Relaxed point defects in Ge4TeSe3 (Pmn21)

Each is one defect in a periodic cell, named by the atoms that it adds and removes. Nearby atoms may have rearranged, and its site needn't be the most stable one. Unless it was free, the lattice is the bulk crystal's, which may come from another functional.

P in place of one Te atom (Ge32PSe24Te7, charge -1), loosely relaxed in r2SCAN+rVV10:
64
Lattice="0 0 -11.6452 11.4305 0 -5.8226 0 -11.6346 -5.8226" pbc="T T T"
Ge 8.812 -10.04 -20.538
Ge 11.418 -7.566 -20.54
P 11.414 -10.171 -20.296
Ge 5.869 -10.207 -17.67
Ge 8.673 -7.461 -17.646
Se 8.494 -10.022 -17.351
Se 2.743 -10.062 -17.306
Te 5.636 -7.198 -17.336
Se 11.37 -7.18 -17.31
Se 8.496 -4.187 -17.338
Se 11.358 -1.317 -17.303
Ge 8.505 -10.008 -14.755
Ge 11.409 -7.259 -14.752
Ge 8.518 -4.161 -14.759
Ge 2.687 -10.027 -14.724
Ge 2.885 -4.168 -14.736
Ge 11.4 -1.212 -14.747
Ge 5.697 -7.106 -14.598
Ge 5.72 -1.211 -14.589
Se 5.666 -10.253 -14.369
Te 11.411 -10.182 -14.418
Se 2.842 -7.421 -14.395
Se 8.545 -7.387 -14.396
Se 5.731 -4.457 -14.391
Te 11.412 -4.307 -14.395
Se 8.548 -1.542 -14.411
Ge 0.094 -10.326 -11.98
Ge 5.884 -10.209 -11.818
Ge 2.832 -7.506 -11.837
Ge 8.691 -7.487 -11.817
Ge 5.893 -4.394 -11.834
Ge 2.819 -1.655 -11.847
Ge 8.701 -1.639 -11.841
Ge 0.177 -4.592 -11.651
Se 11.36 -1.328 -11.557
Se 2.748 -10.054 -11.534
Se 8.529 -10.03 -11.493
Te 5.65 -7.202 -11.517
Se 11.37 -7.245 -11.465
Se 2.767 -4.224 -11.481
Se 8.503 -4.199 -11.511
Te 5.643 -1.384 -11.516
Ge 2.885 -10.014 -8.958
Ge 11.402 -1.44 -8.992
Ge 8.509 -4.183 -8.93
Ge 2.874 -4.15 -8.913
Ge 5.717 -7.108 -8.772
Ge 5.694 -1.228 -8.765
Se 5.748 -10.244 -8.56
Se 2.864 -7.405 -8.586
Se 8.604 -7.41 -8.557
Se 5.718 -4.457 -8.569
Te 11.416 -4.401 -8.598
Se 2.872 -1.555 -8.584
Se 8.551 -1.566 -8.597
Ge 2.816 -7.506 -6.013
Ge 5.889 -4.398 -6.011
Ge 2.81 -1.659 -6.029
Ge 8.685 -1.625 -6.027
Ge 0.13 -10.364 -5.79
Ge 0.165 -4.65 -5.816
Se 2.75 -4.234 -5.658
Te 5.644 -1.38 -5.693
Se 2.849 -1.572 -2.768

P in place of one Te atom (Ge32PSe24Te7, charge +1), loosely relaxed in r2SCAN+rVV10:
64
Lattice="0 0 -11.6452 11.4305 0 -5.8226 0 -11.6346 -5.8226" pbc="T T T"
Ge 8.575 -9.955 -20.555
Ge 5.926 -10.212 -17.643
Ge 8.606 -7.415 -17.641
Se 11.281 -1.383 -17.385
Se 8.435 -10.01 -17.276
Te 5.604 -7.217 -17.303
Se 11.36 -7.154 -17.276
Se 8.462 -4.232 -17.336
Se 2.54 -10.071 -17.005
P 0.719 -10.161 -15.472
Te 11.392 -10.141 -14.855
Ge 0.199 -7.711 -14.803
Ge 8.416 -9.955 -14.694
Ge 2.868 -4.201 -14.739
Ge 8.496 -4.174 -14.742
Ge 5.855 -7.024 -14.526
Ge 6.009 -1.302 -14.526
Ge 3.014 -10.032 -14.405
Se 8.459 -7.327 -14.365
Se 5.692 -4.394 -14.377
Te 11.366 -4.216 -14.407
Se 8.541 -1.553 -14.395
Se 5.77 -10.265 -14.333
Se 2.771 -7.412 -14.305
Ge 11.122 -10.492 -11.868
Ge 2.764 -1.667 -11.865
Ge 5.803 -10.261 -11.773
Ge 8.624 -7.417 -11.796
Ge 5.85 -4.384 -11.81
Ge 8.658 -1.663 -11.815
Ge 0.191 -10.546 -11.747
Ge 2.774 -7.419 -11.745
Ge 0.1 -4.605 -11.652
Se 8.483 -10.019 -11.496
Te 5.621 -7.211 -11.488
Se 11.378 -7.219 -11.498
Se 2.713 -4.228 -11.505
Se 8.464 -4.21 -11.518
Se 11.388 -1.468 -11.503
Te 5.603 -1.385 -11.52
Se 2.832 -10.036 -11.402
Ge 0.245 -1.089 -9.018
Ge 0.072 -7.162 -8.896
Ge 2.833 -4.152 -8.936
Ge 8.47 -4.197 -8.932
Ge 2.805 -9.932 -8.834
Ge 5.851 -7.045 -8.706
Ge 5.899 -1.318 -8.709
Se 6.058 -10.262 -8.578
Se 8.443 -7.344 -8.564
Te 11.351 -4.466 -8.626
Se 8.481 -1.551 -8.566
Se 2.759 -1.524 -8.62
Se 2.708 -7.365 -8.504
Se 5.672 -4.421 -8.544
Ge 5.847 -4.417 -5.983
Ge 2.766 -1.719 -6.013
Ge 8.577 -1.689 -5.988
Ge 2.712 -7.435 -5.927
Ge 0.136 -4.6 -5.805
Se 2.734 -4.279 -5.685
Te 5.593 -1.402 -5.681
Ge 0.189 -1.626 -3.077
Se 2.767 -1.609 -2.806
